Relaxed structures: amorphous SiO2/HfO2 with an oxide layer of 75% La and 25% Ge

Each slab has the added oxide between SiO2 below and HfO2 above. Learned potentials melted, quenched and relaxed it. DFT then relaxed only its middle, for up to 12 steps.

A slab (Ge2Hf24La6O109Si24), relaxed in r2SCAN:
165
Lattice="10.5 0 0 0 10.5 0 0 0 29" pbc="T T F"
O 4.651 5.591 5.128
O 7.371 4.934 5.156
O 6.246 7.569 5.343
O 1.428 1.684 5.403
O 9.384 2.866 5.398
O 2.756 3.813 5.364
Si 6.162 5.963 5.645
O 9.777 0.232 5.668
O 4.251 1.66 5.83
Si 3.29 5.213 5.947
Si 10.389 1.69 5.972
O 6.855 2.518 6.008
Si 8.045 3.649 5.984
O 2.093 6.323 5.959
O 6.211 10.37 5.969
Si 2.782 2.344 6.052
O 8.3 8.687 6.116
O 0.492 8.458 6.306
Si 6.706 8.83 6.289
Si 5.757 1.38 6.443
Si 9.676 9.382 6.551
Si 1.117 7.121 6.998
O 6.214 5.723 7.251
O 8.59 4.231 7.424
O 3.717 4.89 7.477
O 10.267 6.33 7.484
O 10.495 1.789 7.603
O 2.528 2.356 7.671
O 6.161 8.542 7.786
O 5.701 1.542 8.056
O 9.468 9.701 8.122
Si 9.78 4.975 8.25
O 0.676 4.146 8.288
Si 5.046 5.304 8.283
O 2.06 7.514 8.269
Si 1.121 2.605 8.445
O 5.436 4.012 9.126
O 4.838 6.655 9.161
Si 5.477 8.158 9.179
Si 5.345 2.42 9.371
O 4.414 9.314 9.588
Si 9.756 9.64 9.723
O 9.364 5.001 9.805
Si 1.626 7.786 9.826
O 0.797 9.177 9.831
O 1.321 1.986 9.917
O 3.914 1.973 9.905
O 0.866 6.472 10.327
O 6.545 8.192 10.359
O 9.326 0.504 10.521
O 9.002 8.441 10.545
O 6.332 2.249 10.642
Si 2.644 1.569 10.768
O 2.774 7.942 10.936
Si 10.418 5.391 10.995
Si 3.727 9.25 11.082
O 2.73 0.035 11.234
Si 7.653 8.522 11.444
O 7.175 4.663 11.61
O 0.761 4.204 11.705
Si 6.756 3.112 11.942
Si 8.82 0.684 12.101
O 9.486 6.004 12.131
O 2.61 2.359 12.162
O 7.681 9.957 12.229
O 4.702 9.086 12.309
O 8.059 2.191 12.407
Si 7.948 5.757 12.553
O 7.428 7.332 12.575
Si 1.746 3.549 12.841
O 10.024 0.596 13.13
O 5.575 3.245 13.12
O 2.846 4.688 13.275
Ge 4.5 4.474 14.027
O 8.017 5.131 14.011
O 1.005 2.837 14.064
O 4.944 6.119 14.163
La 5.236 8.451 14.394
La 1.671 0.466 14.454
O 3.83 0.359 14.609
La 9.085 3.065 14.8
O 7.828 0.991 14.9
O 0.358 7.371 14.88
La 5.509 1.672 15.415
La 2.1 6.303 15.417
O 4.022 3.666 15.503
La 8.945 6.653 15.58
O 3.457 8.321 15.719
O 7.462 8.877 15.676
O 7.063 3.469 15.847
Ge 8.613 10.238 15.75
O 10.482 4.683 15.926
O 10.329 9.963 15.88
O 5.358 10.342 17.443
O 8.439 0.093 17.515
O 1.916 2.624 17.475
O 9.083 2.728 17.457
O 1.764 7.774 17.523
O 5.457 7.801 17.519
O 1.968 10.332 17.534
O 5.316 2.499 17.591
O 2.093 5.173 17.563
O 8.563 5.37 17.582
O 5.367 5.043 17.652
O 8.94 8.031 17.659
Hf 3.634 8.942 17.682
Hf 7.114 3.828 17.795
Hf 0.286 3.86 17.779
Hf 3.689 3.778 17.886
Hf 0.262 9.058 17.877
Hf 7.029 9.003 17.969
Hf 5.35 1.117 19.121
Hf 1.926 1.213 19.069
Hf 8.929 1.348 19.095
Hf 5.396 6.405 19.121
O 7.169 2.317 19.24
Hf 1.891 6.462 19.156
Hf 8.868 6.523 19.187
O 3.623 7.566 19.221
O 0.198 2.339 19.342
O 3.616 2.338 19.364
O 0.13 5.068 19.449
O 0.167 7.606 19.413
O 7.121 7.588 19.416
O 0.067 10.318 19.443
O 3.661 10.284 19.511
O 3.627 5.027 19.58
O 7.102 5.061 19.616
O 7.015 10.268 19.582
O 1.868 0.931 21.235
O 5.362 0.93 21.229
O 8.871 0.933 21.227
O 1.868 6.18 21.232
O 5.366 6.181 21.232
O 8.869 6.184 21.229
O 1.866 3.658 21.425
O 5.363 3.659 21.421
O 8.865 3.661 21.422
O 1.869 8.907 21.423
O 5.364 8.909 21.427
O 8.868 8.913 21.424
Hf 0.115 4.778 21.715
Hf 3.615 4.779 21.717
Hf 7.115 4.778 21.715
Hf 0.119 10.029 21.716
Hf 3.616 10.027 21.721
Hf 7.116 10.026 21.715
Hf 1.866 2.194 22.817
Hf 5.364 2.192 22.811
Hf 8.866 2.192 22.81
Hf 1.866 7.443 22.815
Hf 5.366 7.442 22.816
Hf 8.867 7.445 22.812
O 0.116 0.903 23.187
O 3.617 0.904 23.189
O 7.117 0.903 23.18
O 0.113 3.344 23.241
O 3.616 3.345 23.243
O 7.113 3.342 23.236
O 0.117 6.155 23.183
O 3.616 6.153 23.187
O 7.117 6.153 23.184
O 0.117 8.596 23.241
O 3.615 8.594 23.247
O 7.116 8.594 23.24

A slab (Ge2Hf24La6O109Si24), relaxed in r2SCAN:
165
Lattice="10.5 0 0 0 10.5 0 0 0 30" pbc="T T F"
O 0.847 8.879 5.428
O 0.932 1.259 5.644
O 0.265 6.257 5.755
O 2.784 7.264 5.771
Si 1.23 7.497 6.199
O 1.045 3.868 6.349
Si 0.783 10.255 6.279
O 8.918 4.305 6.417
O 5.348 8.243 6.381
O 4.71 5.647 6.508
Si 4.135 7.156 6.627
Si 10.377 4.962 6.662
Si 1.398 2.364 6.773
O 9.794 10.191 6.876
O 8.168 1.87 6.999
O 2.973 2.084 7.074
O 4.761 0.127 7.165
O 6.418 3.913 7.195
O 2.071 10.156 7.298
Si 7.937 3.423 7.372
Si 5.804 9.42 7.449
O 7.31 9.97 7.38
Si 8.584 0.428 7.623
Si 3.33 0.616 7.704
Si 5.347 4.935 7.824
O 1.03 7.616 7.828
O 0.608 2.029 8.154
O 10.328 5.417 8.224
O 3.703 7.353 8.186
O 4.253 4.157 8.733
O 5.888 6.121 8.846
O 8.192 3.64 8.946
Si 0.256 6.779 8.993
O 5.713 8.797 8.952
O 9.165 0.664 9.145
Si 4.938 7.411 9.243
O 3.46 0.611 9.312
Si 0.009 1.497 9.564
O 9.444 7.477 9.611
O 1.405 6.705 10.139
Si 3.983 3.977 10.339
O 1.157 0.765 10.434
Si 8.455 3.093 10.434
O 10.031 2.733 10.503
Si 2.726 1.153 10.63
O 3.008 2.734 10.627
O 4.124 7.516 10.66
O 7.197 8.226 11.034
O 7.603 1.836 11.054
O 5.415 3.871 11.086
O 3.223 5.181 11.052
Si 2.696 6.686 11.09
Si 8.801 7.968 11.057
O 8.028 4.272 11.44
O 9.582 9.246 11.619
O 3.35 0.494 11.981
O 8.983 6.671 12.062
Si 6.559 4.238 12.155
La 5.619 8.999 12.344
O 2.396 7.315 12.521
Si 7.531 1.63 12.697
O 6.506 5.705 12.816
O 6.663 0.357 13.094
O 6.618 2.981 13.224
Si 8.008 6.317 13.287
O 1.345 1.558 13.429
O 8.947 1.712 13.436
Si 2.69 0.691 13.537
O 1.078 5.291 13.504
La 10.281 9.965 13.591
Si 1.449 6.819 13.821
O 7.536 7.76 13.911
O 2.255 9.706 14.007
O 0.239 7.812 14.132
La 0.108 3.472 14.222
O 8.587 5.273 14.361
O 3.79 1.157 14.599
O 5.365 8.883 14.749
O 2.503 6.835 15.095
O 4.667 4.397 15.446
Ge 6.909 8.457 15.415
La 5.517 2.283 15.506
O 8.378 9.448 15.73
La 3.397 9.19 15.998
O 1.943 3.87 16.301
Hf 3.287 5.397 16.296
O 9.836 3.707 16.437
O 0.296 10.14 16.55
La 8.135 5.249 16.653
O 5.529 0.224 16.85
O 6.81 7.383 16.767
Si 9.577 9.09 16.793
O 4.126 7.148 17
O 9.906 7.519 17.034
O 6.571 3.525 17.395
Hf 0.757 3.639 17.853
O 1.864 1.78 18.181
O 1.836 5.671 18.173
O 9.147 9.574 18.319
O 4.465 5.074 18.433
O 9.819 2.038 18.548
Hf 5.426 7.197 18.47
O 4.043 9.152 18.514
Hf 0.5 0.345 18.628
O 9.759 5.256 18.604
O 1.32 8.868 18.645
O 4.693 2.106 18.724
Hf 5.495 0.094 18.778
Hf 0.438 7.013 18.766
Ge 5.61 3.688 18.895
O 6.968 5.968 18.954
O 6.524 8.756 19.25
O 7.204 0.589 19.798
O 1.891 3.713 19.892
Hf 3.014 1.995 19.981
O 7.104 3.584 19.961
Hf 3.019 5.403 20.005
Hf 8.547 2.076 20.065
Hf 8.415 5.338 20.104
Hf 2.824 8.944 20.089
Hf 8.246 9.247 20.06
O 1.834 0.284 20.222
O 4.367 7.163 20.347
O 9.355 7.322 20.31
O 1.78 7.075 20.358
O 4.325 0.229 20.546
O 9.665 0.254 20.522
O 4.423 3.793 20.549
O 9.579 3.741 20.651
O 3.195 2.004 22.175
O 8.442 2.002 22.172
O 3.19 5.496 22.177
O 8.44 5.496 22.179
O 3.194 8.995 22.178
O 8.442 8.993 22.177
O 0.468 1.998 22.372
O 5.719 1.997 22.367
O 0.466 5.497 22.38
O 5.717 5.496 22.374
O 0.468 8.995 22.375
O 5.718 8.996 22.372
Hf 4.606 0.247 22.661
Hf 9.856 0.247 22.659
Hf 4.602 3.746 22.66
Hf 9.853 3.747 22.664
Hf 4.603 7.244 22.661
Hf 9.853 7.246 22.667
Hf 1.94 1.997 23.759
Hf 7.19 1.997 23.756
Hf 1.939 5.495 23.764
Hf 7.188 5.495 23.762
Hf 1.939 8.995 23.762
Hf 7.188 8.995 23.76
O 3.233 0.249 24.131
O 8.482 0.249 24.126
O 3.231 3.746 24.134
O 8.482 3.745 24.136
O 3.23 7.246 24.132
O 8.48 7.246 24.137
O 0.793 0.247 24.185
O 6.043 0.248 24.185
O 0.79 3.745 24.191
O 6.04 3.745 24.185
O 0.79 7.248 24.195
O 6.04 7.247 24.188
